Relaxed structures: Fm-3m Rh(111) on R-3m KNdTe2(10-14)

14 cells of Rh(111) on 2 of KNdTe2(10-14), with [1-21] along [1-210]; the film is strained by +3.2% and −1.1% in the plane and −0.4% along its normal. The learned potential PET-MAD placed the film on the substrate, for up to three pairs of terminations. DFT then relaxed up to 6 Å on each side of the interface, with the rest of the substrate held and the rest of the film rigid, and the same atoms of each slab alone.

The interface (K14Nd14Rh84Te28), relaxed in r2SCAN+rVV10:
140
Lattice="4.5956 0 0 0 19.3924 0 0 0 48" pbc="T T F"
Te 2.303 8.787 7.179
Te 2.303 18.484 7.179
K 0.006 6.153 7.348
K 0.006 15.849 7.348
Te 2.299 3.461 7.506
Te 2.299 13.158 7.506
Nd 0.003 1.187 7.59
Nd 0.003 10.884 7.59
Te 4.595 1.319 10.72
Nd 2.298 3.588 10.742
K 2.298 8.402 10.732
Te 4.595 11.015 10.72
Nd 2.298 13.284 10.742
K 2.298 18.098 10.732
Te 4.591 5.808 10.873
Te 4.591 15.504 10.873
Te 2.298 3.623 13.998
Te 2.298 13.319 13.998
K 0 0.984 14.138
Nd 0 5.832 14.138
K 0 10.68 14.138
Nd 0 15.528 14.138
Te 2.298 8.041 14.279
Te 2.298 17.737 14.279
Te 0 5.801 17.329
Te 0 15.497 17.329
K 2.298 3.162 17.469
Nd 2.298 8.01 17.469
K 2.298 12.858 17.469
Nd 2.298 17.706 17.469
Te 0 0.523 17.61
Te 0 10.219 17.61
Te 2.298 7.979 20.66
Te 2.298 17.675 20.66
Nd 0 0.492 20.8
K 0 5.34 20.8
Nd 0 10.188 20.8
K 0 15.036 20.8
Te 2.298 2.701 20.941
Te 2.298 12.397 20.941
Te 4.57 0.47 23.928
Te 0.018 10.167 23.926
Nd 2.273 2.687 24.146
K 2.282 7.494 24.126
K 2.303 17.187 24.127
Nd 2.314 12.386 24.15
Te 4.564 4.859 24.283
Te 0.023 14.559 24.274
K 4.507 9.693 27.148
K 0.069 19.387 27.154
Te 2.271 2.514 27.464
Nd 4.503 4.787 27.53
Te 2.311 12.208 27.457
Nd 0.07 14.482 27.516
Te 2.087 7.162 27.745
Te 2.478 16.851 27.75
Rh 3.405 1.676 29.926
Rh 1.13 3.059 29.873
Rh 1.159 5.848 29.941
Rh 1.142 11.361 29.927
Rh 3.421 12.769 29.875
Rh 3.378 15.513 29.935
Rh 1.093 0.298 30.047
Rh 3.394 4.438 30.026
Rh 3.489 7.225 29.968
Rh 1.15 8.629 29.964
Rh 3.428 10.014 30.035
Rh 1.119 14.13 30.038
Rh 1.069 16.925 29.965
Rh 3.383 18.311 29.963
Rh 2.672 0.306 32.122
Rh 0.356 1.71 32.099
Rh 0.396 4.452 32.081
Rh 0.386 7.216 32.112
Rh 2.691 8.597 32.14
Rh 0.395 10 32.086
Rh 2.676 11.39 32.139
Rh 0.359 12.746 32.105
Rh 2.692 14.146 32.141
Rh 0.359 15.535 32.116
Rh 2.654 16.924 32.149
Rh 0.353 18.298 32.114
Rh 2.668 3.049 32.154
Rh 2.691 5.844 32.157
Rh 4.221 0.302 34.28
Rh 1.927 1.68 34.292
Rh 4.238 3.065 34.279
Rh 1.938 4.455 34.28
Rh 4.248 5.846 34.281
Rh 1.948 7.234 34.297
Rh 4.24 8.613 34.277
Rh 1.934 9.994 34.282
Rh 4.233 11.379 34.282
Rh 1.936 12.756 34.291
Rh 4.234 14.147 34.278
Rh 1.931 15.533 34.286
Rh 4.23 16.922 34.274
Rh 1.924 18.314 34.287
Rh 1.184 0.301 36.468
Rh 3.482 1.687 36.468
Rh 1.184 3.072 36.468
Rh 3.482 4.457 36.468
Rh 1.184 5.842 36.468
Rh 3.482 7.227 36.468
Rh 1.184 8.613 36.468
Rh 3.482 9.998 36.468
Rh 1.184 11.383 36.468
Rh 3.482 12.768 36.468
Rh 1.184 14.153 36.468
Rh 3.482 15.538 36.468
Rh 1.184 16.924 36.468
Rh 3.482 18.309 36.468
Rh 2.732 0.293 38.617
Rh 0.434 1.679 38.617
Rh 2.732 3.064 38.617
Rh 0.434 4.449 38.617
Rh 2.732 5.834 38.617
Rh 0.434 7.219 38.617
Rh 2.732 8.605 38.617
Rh 0.434 9.99 38.617
Rh 2.732 11.375 38.617
Rh 0.434 12.76 38.617
Rh 2.732 14.145 38.617
Rh 0.434 15.53 38.617
Rh 2.732 16.916 38.617
Rh 0.434 18.301 38.617
Rh 4.282 0.295 40.737
Rh 1.985 1.68 40.737
Rh 4.282 3.065 40.737
Rh 1.985 4.45 40.737
Rh 4.282 5.836 40.737
Rh 1.985 7.221 40.737
Rh 4.282 8.606 40.737
Rh 1.985 9.991 40.737
Rh 4.282 11.376 40.737
Rh 1.985 12.761 40.737
Rh 4.282 14.147 40.737
Rh 1.985 15.532 40.737
Rh 4.282 16.917 40.737
Rh 1.985 18.302 40.737

The strained slab of Fm-3m Rh(111) alone (Rh84), relaxed in r2SCAN+rVV10:
84
Lattice="4.5956 0 0 0 19.3924 0 0 0 24" pbc="T T F"
Rh 1.116 0.318 6.632
Rh 3.414 1.703 6.633
Rh 1.116 3.086 6.633
Rh 3.413 4.473 6.633
Rh 1.116 5.86 6.633
Rh 3.414 7.241 6.632
Rh 1.116 8.629 6.633
Rh 3.414 10.014 6.632
Rh 1.116 11.397 6.633
Rh 3.414 12.785 6.633
Rh 1.116 14.168 6.632
Rh 3.414 15.554 6.633
Rh 1.117 16.941 6.632
Rh 3.414 18.324 6.633
Rh 2.673 0.317 8.753
Rh 0.376 1.702 8.754
Rh 2.674 3.087 8.753
Rh 0.376 4.473 8.753
Rh 2.674 5.858 8.754
Rh 0.376 7.244 8.754
Rh 2.674 8.628 8.753
Rh 0.376 10.013 8.754
Rh 2.674 11.399 8.753
Rh 0.376 12.784 8.753
Rh 2.673 14.169 8.753
Rh 0.376 15.555 8.753
Rh 2.674 16.939 8.753
Rh 0.376 18.324 8.753
Rh 4.229 0.318 10.906
Rh 1.932 1.704 10.906
Rh 4.229 3.09 10.906
Rh 1.932 4.474 10.906
Rh 4.229 5.859 10.906
Rh 1.932 7.245 10.906
Rh 4.229 8.63 10.906
Rh 1.932 10.015 10.906
Rh 4.229 11.4 10.906
Rh 1.932 12.785 10.906
Rh 4.23 14.171 10.906
Rh 1.932 15.556 10.906
Rh 4.229 16.941 10.906
Rh 1.932 18.326 10.906
Rh 1.19 0.32 13.098
Rh 3.487 1.705 13.098
Rh 1.19 3.09 13.098
Rh 3.487 4.475 13.098
Rh 1.19 5.86 13.098
Rh 3.487 7.245 13.098
Rh 1.19 8.631 13.098
Rh 3.487 10.016 13.098
Rh 1.19 11.401 13.098
Rh 3.487 12.786 13.098
Rh 1.19 14.171 13.098
Rh 3.487 15.556 13.098
Rh 1.19 16.942 13.098
Rh 3.487 18.327 13.098
Rh 2.737 0.312 15.247
Rh 0.44 1.697 15.247
Rh 2.737 3.082 15.247
Rh 0.44 4.467 15.247
Rh 2.737 5.852 15.247
Rh 0.44 7.237 15.247
Rh 2.737 8.623 15.247
Rh 0.44 10.008 15.247
Rh 2.737 11.393 15.247
Rh 0.44 12.778 15.247
Rh 2.737 14.163 15.247
Rh 0.44 15.549 15.247
Rh 2.737 16.934 15.247
Rh 0.44 18.319 15.247
Rh 4.288 0.313 17.368
Rh 1.99 1.698 17.368
Rh 4.288 3.083 17.368
Rh 1.99 4.468 17.368
Rh 4.288 5.854 17.368
Rh 1.99 7.239 17.368
Rh 4.288 8.624 17.368
Rh 1.99 10.009 17.368
Rh 4.288 11.394 17.368
Rh 1.99 12.78 17.368
Rh 4.288 14.165 17.368
Rh 1.99 15.55 17.368
Rh 4.288 16.935 17.368
Rh 1.99 18.32 17.368
